Relaxed structures: KMgCl3

One point defect at a time was put into KMgCl3: Cl vacancy (2-fold site); Cl vacancy (4-fold site); K vacancy. The perfect cell has 40 atoms. Its lattice was held, and the atoms relaxed.

KMgCl3 (P4/mbm), relaxed in r2SCAN:
{"group": "P4/mbm", "cell": {"a": 6.909, "c": 5.061}, "sites": [["Cl", "2b", 0, 0, 0.5], ["Cl", "4g", 0.2005, 0.2995, 0], ["K", "2c", 0, 0.5, 0.5], ["Mg", "2a", 0, 0, 0]]}

KMgCl3 (P4/mbm), relaxed in r2SCAN+rVV10:
{"group": "P4/mbm", "cell": {"a": 6.857, "c": 5.04}, "sites": [["Cl", "2b", 0, 0, 0.5], ["Cl", "4g", 0.1985, 0.3015, 0], ["K", "2c", 0, 0.5, 0.5], ["Mg", "2a", 0, 0, 0]]}

A neutral Cl vacancy (2-fold site) in KMgCl3 (P4/mbm), 40-atom cell, spin-polarized, relaxed in r2SCAN:
{"group": "I4/m", "cell": {"a": 13.818, "c": 10.122}, "sites": [["Cl", "2a", 0, 0, 0], ["Cl", "4c", 0, 0.5, 0], ["Cl", "8h", 0.2409, 0.2468, 0], ["Cl", "16i", 0.1005, 0.6496, 0.2463], ["Cl", "16i", 0.1006, 0.1492, 0.2611], ["K", "8h", 0.0004, 0.2449, 0], ["K", "8h", 0.0033, 0.7452, 0.5], ["Mg", "4d", 0, 0.5, 0.25], ["Mg", "4e", 0, 0, 0.2621], ["Mg", "8f", 0.25, 0.25, 0.25]]}

A neutral Cl vacancy (2-fold site) in KMgCl3 (P4/mbm), 40-atom cell, spin-polarized, relaxed in PBEsol:
{"group": "I4/m", "cell": {"a": 13.736, "c": 10.074}, "sites": [["Cl", "2b", 0, 0, 0.5], ["Cl", "4c", 0, 0.5, 0], ["Cl", "8h", 0.2397, 0.7535, 0.5], ["Cl", "16i", 0.0989, 0.3489, 0.254], ["Cl", "16i", 0.0993, 0.8494, 0.2376], ["K", "8h", 0.0012, 0.7542, 0.5], ["K", "8h", 0.0054, 0.2542, 0], ["Mg", "4d", 0, 0.5, 0.25], ["Mg", "4e", 0, 0, 0.2408], ["Mg", "8f", 0.25, 0.25, 0.25]]}

A neutral Cl vacancy (2-fold site) in KMgCl3 (P4/mbm), 40-atom cell, spin-polarized, relaxed in r2SCAN+rVV10:
{"group": "I4/m", "cell": {"a": 13.714, "c": 10.08}, "sites": [["Cl", "2b", 0, 0, 0.5], ["Cl", "4c", 0, 0.5, 0], ["Cl", "8h", 0.2409, 0.7526, 0.5], ["Cl", "16i", 0.0993, 0.3493, 0.2542], ["Cl", "16i", 0.0994, 0.8496, 0.2394], ["K", "8h", 0, 0.2439, 0.5], ["K", "8h", 0.0023, 0.256, 0], ["Mg", "4d", 0, 0.5, 0.25], ["Mg", "4e", 0, 0, 0.2362], ["Mg", "8f", 0.25, 0.25, 0.25]]}

A neutral Cl vacancy (4-fold site) in KMgCl3 (P4/mbm), 40-atom cell, spin-polarized, relaxed in r2SCAN:
{"group": "Fmm2", "cell": {"a": 10.122, "b": 19.542, "c": 19.542}, "sites": [["Cl", "4a", 0, 0, 0.103], ["Cl", "4a", 0, 0, 0.4007], ["Cl", "4a", 0, 0, 0.5979], ["Cl", "8c", 0, 0.098, 0.7495], ["Cl", "8c", 0, 0.1016, 0.2507], ["Cl", "8c", 0, 0.145, 0.9999], ["Cl", "8c", 0, 0.1509, 0.5], ["Cl", "8c", 0, 0.2484, 0.8522], ["Cl", "8c", 0, 0.2497, 0.6498], ["Cl", "16e", 0.2496, 0.1219, 0.8753], ["Cl", "16e", 0.25, 0.1252, 0.125], ["K", "8b", 0.25, 0.25, 0.2508], ["K", "8b", 0.25, 0.25, 0.4981], ["K", "8d", 0.2453, 0, 0.9987], ["K", "8d", 0.2472, 0, 0.2476], ["Mg", "8c", 0, 0.1195, 0.8747], ["Mg", "8c", 0, 0.1245, 0.6246], ["Mg", "8c", 0, 0.1252, 0.3756], ["Mg", "8c", 0, 0.1255, 0.1256]]}

A neutral Cl vacancy (4-fold site) in KMgCl3 (P4/mbm), 40-atom cell, spin-polarized, relaxed in PBEsol:
{"group": "Fmm2", "cell": {"a": 10.074, "b": 19.426, "c": 19.426}, "sites": [["Cl", "4a", 0, 0, 0.152], ["Cl", "4a", 0, 0, 0.3464], ["Cl", "4a", 0, 0, 0.8504], ["Cl", "8c", 0, 0.0969, 0.4994], ["Cl", "8c", 0, 0.1, 0.0005], ["Cl", "8c", 0, 0.1472, 0.75], ["Cl", "8c", 0, 0.1526, 0.25], ["Cl", "8c", 0, 0.2485, 0.6005], ["Cl", "8c", 0, 0.2497, 0.4012], ["Cl", "16e", 0.2496, 0.1215, 0.6256], ["Cl", "16e", 0.2499, 0.1252, 0.875], ["K", "8b", 0.25, 0.25, 0.0006], ["K", "8b", 0.25, 0.25, 0.2496], ["K", "8d", 0.2461, 0, 0.7485], ["K", "8d", 0.2476, 0, 0.9982], ["Mg", "8c", 0, 0.1208, 0.6247], ["Mg", "8c", 0, 0.1245, 0.3745], ["Mg", "8c", 0, 0.1251, 0.1255], ["Mg", "8c", 0, 0.1254, 0.8756]]}

A neutral Cl vacancy (4-fold site) in KMgCl3 (P4/mbm), 40-atom cell, spin-polarized, relaxed in r2SCAN+rVV10:
{"group": "Fmm2", "cell": {"a": 10.08, "b": 19.395, "c": 19.395}, "sites": [["Cl", "4a", 0, 0, 0.1515], ["Cl", "4a", 0, 0, 0.3467], ["Cl", "4a", 0, 0, 0.8523], ["Cl", "8c", 0, 0.097, 0.4995], ["Cl", "8c", 0, 0.1011, 0.0007], ["Cl", "8c", 0, 0.146, 0.75], ["Cl", "8c", 0, 0.1521, 0.2501], ["Cl", "8c", 0, 0.2479, 0.6017], ["Cl", "8c", 0, 0.2496, 0.4009], ["Cl", "16e", 0.2495, 0.1217, 0.6253], ["Cl", "16e", 0.25, 0.1253, 0.875], ["K", "8b", 0.25, 0.25, 0.0011], ["K", "8b", 0.25, 0.25, 0.2477], ["K", "8d", 0.2451, 0, 0.7488], ["K", "8d", 0.2465, 0, 0.9972], ["Mg", "8c", 0, 0.1184, 0.6249], ["Mg", "8c", 0, 0.1245, 0.3746], ["Mg", "8c", 0, 0.1254, 0.1257], ["Mg", "8c", 0, 0.1256, 0.8756]]}

A neutral K vacancy in KMgCl3 (P4/mbm), 40-atom cell, relaxed in r2SCAN:
{"group": "Fmmm", "cell": {"a": 10.122, "b": 19.542, "c": 19.542}, "sites": [["Cl", "16j", 0.25, 0.25, 0.1013], ["Cl", "16k", 0.25, 0.1489, 0.25], ["Cl", "16m", 0, 0.1268, 0.3753], ["Cl", "16m", 0, 0.127, 0.1289], ["Cl", "16n", 0.2429, 0, 0.3494], ["Cl", "16o", 0.2496, 0.1014, 0], ["K", "4b", 0, 0, 0.5], ["K", "8c", 0, 0.25, 0.25], ["K", "8h", 0, 0.2446, 0], ["K", "8i", 0, 0, 0.2458], ["Mg", "32p", 0.2483, 0.1239, 0.1239]]}

A neutral K vacancy in KMgCl3 (P4/mbm), 40-atom cell, relaxed in PBEsol:
{"group": "Fmmm", "cell": {"a": 10.074, "b": 19.426, "c": 19.426}, "sites": [["Cl", "16j", 0.25, 0.25, 0.1001], ["Cl", "16k", 0.25, 0.15, 0.25], ["Cl", "16m", 0, 0.1269, 0.3749], ["Cl", "16m", 0, 0.1275, 0.1292], ["Cl", "16n", 0.2427, 0, 0.348], ["Cl", "16o", 0.2492, 0.1003, 0.5], ["K", "4b", 0, 0, 0.5], ["K", "8c", 0, 0.25, 0.25], ["K", "8h", 0, 0.2456, 0], ["K", "8i", 0, 0, 0.2455], ["Mg", "32p", 0.2484, 0.1239, 0.1239]]}

A neutral K vacancy in KMgCl3 (P4/mbm), 40-atom cell, relaxed in r2SCAN+rVV10:
{"group": "Fmmm", "cell": {"a": 10.08, "b": 19.395, "c": 19.395}, "sites": [["Cl", "16j", 0.25, 0.25, 0.1001], ["Cl", "16k", 0.25, 0.15, 0.25], ["Cl", "16m", 0, 0.1269, 0.1294], ["Cl", "16m", 0, 0.127, 0.376], ["Cl", "16n", 0.2422, 0, 0.348], ["Cl", "16o", 0.247, 0.0996, 0], ["K", "4b", 0, 0, 0.5], ["K", "8c", 0, 0.25, 0.25], ["K", "8h", 0, 0.244, 0], ["K", "8i", 0, 0, 0.2456], ["Mg", "32p", 0.2484, 0.1238, 0.1238]]}
